Relaxed structures: P63/mmc Ti2AlN(0001) on F-43m GaSb(111)A

9 cells of Ti2AlN(0001) on 4 of GaSb(111)A, with [2-1-10] along [10-1]; the film is strained by −3.2% and −3.2% in the plane and +1.9% along its normal. The learned potential PET-MAD placed the film on the substrate, for up to three pairs of terminations. DFT then relaxed up to 6 Å on each side of the interface, with the rest of the substrate held and the rest of the film rigid, and the same atoms of each slab alone.

The interface (18 Al, 28 Ga, 18 N, 28 Sb and 36 Ti atoms), relaxed in r2SCAN+rVV10:
128
Lattice="8.6404 0 0 -4.3202 7.4828 0 0 0 50.4" pbc="T T F"
Ga 6.496 1.234 7.092
Sb -2.151 6.231 8.209
Sb -0.083 2.436 8.475
Sb 4.427 2.434 8.47
Sb 2.173 6.338 8.475
Ga 2.172 3.735 9.05
Ga -2.151 3.876 9.397
Ga -4.188 7.411 9.397
Ga -0.111 7.408 9.395
Sb 2.162 3.74 11.863
Sb -2.159 3.747 12.037
Sb -4.312 7.479 12.035
Sb -0.005 7.479 12.034
Ga 2.16 1.247 12.87
Ga 6.48 1.247 12.87
Ga 0 4.989 12.87
Ga 4.32 4.989 12.87
Sb 2.16 1.247 15.516
Sb 6.48 1.247 15.516
Sb 0 4.989 15.516
Sb 4.32 4.989 15.516
Ga 0 2.494 16.398
Ga 4.32 2.494 16.398
Ga -2.16 6.236 16.398
Ga 2.16 6.236 16.398
Sb 0 2.494 19.043
Sb 4.32 2.494 19.043
Sb -2.16 6.236 19.043
Sb 2.16 6.236 19.043
Ga 0 0 19.925
Ga 4.32 0 19.925
Ga -2.16 3.741 19.925
Ga 2.16 3.741 19.925
Sb 0 0 22.571
Sb 4.32 0 22.571
Sb -2.16 3.741 22.571
Sb 2.16 3.741 22.571
Ga 2.16 1.247 23.453
Ga 6.48 1.247 23.453
Ga 0 4.989 23.453
Ga 4.32 4.989 23.453
Sb 0.036 5.064 26.043
Sb 2.101 1.151 26.135
Sb 6.53 1.215 26.092
Sb 4.324 5.015 26.132
Ga 4.289 2.437 26.82
Ga 0 2.595 26.884
Ga 2.151 6.233 27.144
Ga -2.107 6.129 27.184
Sb 3.008 3.64 29.444
Sb 4.726 1.174 29.453
Sb 0.036 0.113 29.642
Sb -0.266 3.206 29.551
Ga 1.766 6.154 29.603
Ga -1.472 6.67 29.589
Ga 5.752 4.514 29.669
Ti 2.982 1.833 31.766
Ti 5.857 1.867 31.832
Ti -1.358 4.35 31.83
Ti 1.519 4.333 31.763
Ti 0.092 6.843 31.805
Ti 0.088 1.836 31.904
Ti 4.384 4.328 31.858
Ti -2.789 6.801 31.884
Ti 2.946 6.815 31.908
N 1.538 1.001 33.025
N 4.415 1.014 33.02
N 7.287 1.009 33.042
N 0.086 3.506 33.042
N 2.952 3.486 33.032
N -1.336 5.995 33.047
N 1.512 5.984 33.05
N 5.85 3.51 33.051
N 4.402 5.989 33.052
Ti 2.978 0.183 34.224
Ti 5.844 0.18 34.24
Ti -1.357 2.668 34.244
Ti 1.531 2.667 34.216
Ti 4.405 2.663 34.224
Ti -2.79 5.163 34.238
Ti 0.092 5.159 34.22
Ti 2.959 5.154 34.236
Ti 0.091 0.172 34.251
Al 0.088 1.836 36.497
Al 2.968 1.836 36.497
Al 5.848 1.836 36.497
Al -1.352 4.33 36.497
Al 1.528 4.33 36.497
Al 4.408 4.33 36.497
Al -2.792 6.825 36.497
Al 0.088 6.825 36.497
Al 2.968 6.825 36.497
Ti 0.087 0.173 38.733
Ti 2.967 0.173 38.733
Ti 5.847 0.173 38.733
Ti -1.353 2.667 38.733
Ti 1.527 2.667 38.733
Ti 4.407 2.667 38.733
Ti -2.793 5.161 38.733
Ti 0.087 5.161 38.733
Ti 2.967 5.161 38.733
N 1.527 1.005 39.929
N 4.407 1.005 39.929
N 7.287 1.005 39.929
N 0.087 3.499 39.929
N 2.967 3.499 39.929
N 5.847 3.499 39.929
N -1.353 5.994 39.929
N 1.527 5.994 39.929
N 4.407 5.994 39.929
Ti 0.088 1.835 41.125
Ti 2.968 1.835 41.125
Ti 5.848 1.835 41.125
Ti -1.352 4.329 41.125
Ti 1.528 4.329 41.125
Ti 4.408 4.329 41.125
Ti -2.792 6.823 41.125
Ti 0.088 6.823 41.125
Ti 2.968 6.823 41.125
Al 0.088 0.169 43.376
Al 2.968 0.169 43.376
Al 5.848 0.169 43.376
Al -1.352 2.663 43.376
Al 1.528 2.663 43.376
Al 4.408 2.663 43.376
Al -2.792 5.158 43.376
Al 0.088 5.158 43.376
Al 2.968 5.158 43.376

The strained slab of P63/mmc Ti2AlN(0001) alone (18 Al, 18 N and 36 Ti atoms), relaxed in r2SCAN+rVV10:
72
Lattice="8.6404 0 0 -4.3202 7.4828 0 0 0 25.6" pbc="T T F"
Ti 0.106 1.862 7.046
Ti 2.986 1.862 7.046
Ti 5.866 1.862 7.046
Ti -1.334 4.356 7.046
Ti 1.546 4.356 7.046
Ti 4.426 4.356 7.046
Ti -2.774 6.85 7.046
Ti 0.106 6.85 7.046
Ti 2.986 6.85 7.046
N 1.555 1.025 8.22
N 4.435 1.025 8.22
N 7.315 1.025 8.22
N 0.115 3.519 8.22
N 2.995 3.519 8.22
N 5.875 3.519 8.22
N -1.325 6.014 8.22
N 1.555 6.014 8.22
N 4.435 6.014 8.22
Ti 0.119 0.191 9.411
Ti 2.999 0.191 9.411
Ti 5.88 0.191 9.411
Ti -1.321 2.686 9.411
Ti 1.559 2.686 9.411
Ti 4.439 2.686 9.411
Ti -2.761 5.18 9.411
Ti 0.119 5.18 9.411
Ti 2.999 5.18 9.411
Al 0.113 1.859 11.681
Al 2.993 1.859 11.681
Al 5.873 1.859 11.681
Al -1.327 4.353 11.681
Al 1.553 4.353 11.681
Al 4.433 4.353 11.681
Al -2.767 6.848 11.681
Al 0.113 6.848 11.681
Al 2.993 6.848 11.681
Ti 0.112 0.196 13.916
Ti 2.992 0.196 13.916
Ti 5.872 0.196 13.916
Ti -1.328 2.69 13.916
Ti 1.552 2.69 13.916
Ti 4.432 2.69 13.916
Ti -2.768 5.184 13.916
Ti 0.112 5.184 13.916
Ti 2.992 5.184 13.916
N 1.552 1.028 15.112
N 4.432 1.028 15.112
N 7.312 1.028 15.112
N 0.112 3.522 15.112
N 2.992 3.522 15.112
N 5.872 3.522 15.112
N -1.328 6.017 15.112
N 1.552 6.017 15.112
N 4.432 6.017 15.112
Ti 0.113 1.858 16.309
Ti 2.993 1.858 16.309
Ti 5.873 1.858 16.309
Ti -1.327 4.352 16.309
Ti 1.553 4.352 16.309
Ti 4.433 4.352 16.309
Ti -2.767 6.846 16.309
Ti 0.113 6.846 16.309
Ti 2.993 6.846 16.309
Al 0.113 0.192 18.56
Al 2.993 0.192 18.56
Al 5.873 0.192 18.56
Al -1.327 2.687 18.56
Al 1.553 2.687 18.56
Al 4.433 2.687 18.56
Al -2.767 5.181 18.56
Al 0.113 5.181 18.56
Al 2.993 5.181 18.56

The interface (18 Al, 28 Ga, 18 N, 28 Sb and 36 Ti atoms), relaxed in r2SCAN+rVV10:
128
Lattice="8.6404 0 0 -4.3202 7.4828 0 0 0 50.4" pbc="T T F"
Sb 4.328 2.41 6.61
Sb -2.087 6.268 6.615
Sb 2.109 6.266 6.62
Ga 2.681 4.026 7.838
Ga 5.975 4.029 7.838
Ga 4.331 6.895 7.84
Ga 0.008 7.478 7.812
Sb 0.008 0.006 10.432
Sb -2.148 3.733 10.433
Sb 2.162 3.735 10.433
Sb 0.007 7.478 10.459
Ga 2.177 1.242 11.327
Ga 6.477 1.24 11.326
Ga 0.006 4.994 11.326
Ga 4.328 4.988 11.342
Sb 2.16 1.247 13.984
Sb 6.48 1.247 13.984
Sb 0 4.989 13.984
Sb 4.32 4.989 13.984
Ga 0 2.494 14.866
Ga 4.32 2.494 14.866
Ga -2.16 6.236 14.866
Ga 2.16 6.236 14.866
Sb 0 2.494 17.512
Sb 4.32 2.494 17.512
Sb -2.16 6.236 17.512
Sb 2.16 6.236 17.512
Ga 0 0 18.393
Ga 4.32 0 18.393
Ga -2.16 3.741 18.393
Ga 2.16 3.741 18.393
Sb 0 0 21.039
Sb 4.32 0 21.039
Sb -2.16 3.741 21.039
Sb 2.16 3.741 21.039
Ga 2.16 1.247 21.921
Ga 6.48 1.247 21.921
Ga 0 4.989 21.921
Ga 4.32 4.989 21.921
Sb 2.16 1.247 24.566
Sb 6.48 1.247 24.566
Sb 0 4.989 24.566
Sb 4.32 4.989 24.566
Ga -2.137 6.237 25.109
Ga 4.341 2.47 25.491
Ga -0.024 2.479 25.566
Ga 2.146 6.266 25.568
Ga 0.868 3.483 27.611
Sb 0.822 6.122 27.864
Sb 3.463 2.872 27.988
Sb -2.165 6.215 29.942
Sb 6.154 1.383 30.049
Ga 2.924 1.412 30.125
Sb 0.222 2.785 30.108
Ga 4.27 4.351 30.09
Ga 2.125 5.969 30.156
Ti 0.193 4.872 32.247
Ti -4.146 7.371 32.157
Ti 4.527 2.374 32.261
Ti -2.682 4.859 32.291
Ti 3.061 4.884 32.337
Ti -1.237 7.349 32.305
Ti -1.242 2.38 32.381
Ti 1.656 2.375 32.351
Ti 1.635 7.345 32.377
N 1.633 0.694 33.46
N 4.519 0.717 33.497
N 7.407 0.707 33.491
N 0.207 3.216 33.525
N 3.087 3.208 33.496
N 5.954 3.201 33.503
N -1.246 5.691 33.488
N 1.624 5.687 33.534
N 4.525 5.708 33.453
Ti 0.211 1.525 34.692
Ti 3.083 1.541 34.685
Ti 5.957 1.542 34.693
Ti -1.239 4.042 34.693
Ti 1.639 4.036 34.703
Ti 4.52 4.035 34.684
Ti -2.696 6.534 34.657
Ti 0.191 6.526 34.694
Ti 3.097 6.528 34.694
Al -1.24 2.372 36.953
Al 1.64 2.372 36.953
Al 4.52 2.372 36.953
Al -2.68 4.866 36.953
Al 0.2 4.866 36.953
Al 3.08 4.866 36.953
Al -4.12 7.36 36.953
Al -1.24 7.36 36.953
Al 1.64 7.36 36.953
Ti 0.2 1.539 39.189
Ti 3.08 1.539 39.189
Ti 5.96 1.539 39.189
Ti -1.24 4.034 39.189
Ti 1.64 4.034 39.189
Ti 4.52 4.034 39.189
Ti -2.68 6.528 39.189
Ti 0.2 6.528 39.189
Ti 3.08 6.528 39.189
N 1.639 0.708 40.385
N 4.52 0.708 40.385
N 7.4 0.708 40.385
N 0.199 3.203 40.385
N 3.079 3.203 40.385
N 5.96 3.203 40.385
N -1.241 5.697 40.385
N 1.639 5.697 40.385
N 4.52 5.697 40.385
Ti -1.239 2.371 41.581
Ti 1.641 2.371 41.581
Ti 4.522 2.371 41.581
Ti -2.679 4.865 41.581
Ti 0.202 4.865 41.581
Ti 3.082 4.865 41.581
Ti -4.119 7.36 41.581
Ti -1.239 7.36 41.581
Ti 1.641 7.36 41.581
Al 0.204 1.538 43.832
Al 3.084 1.538 43.832
Al 5.964 1.538 43.832
Al -1.237 4.033 43.832
Al 1.644 4.033 43.832
Al 4.524 4.033 43.832
Al -2.677 6.527 43.832
Al 0.204 6.527 43.832
Al 3.084 6.527 43.832
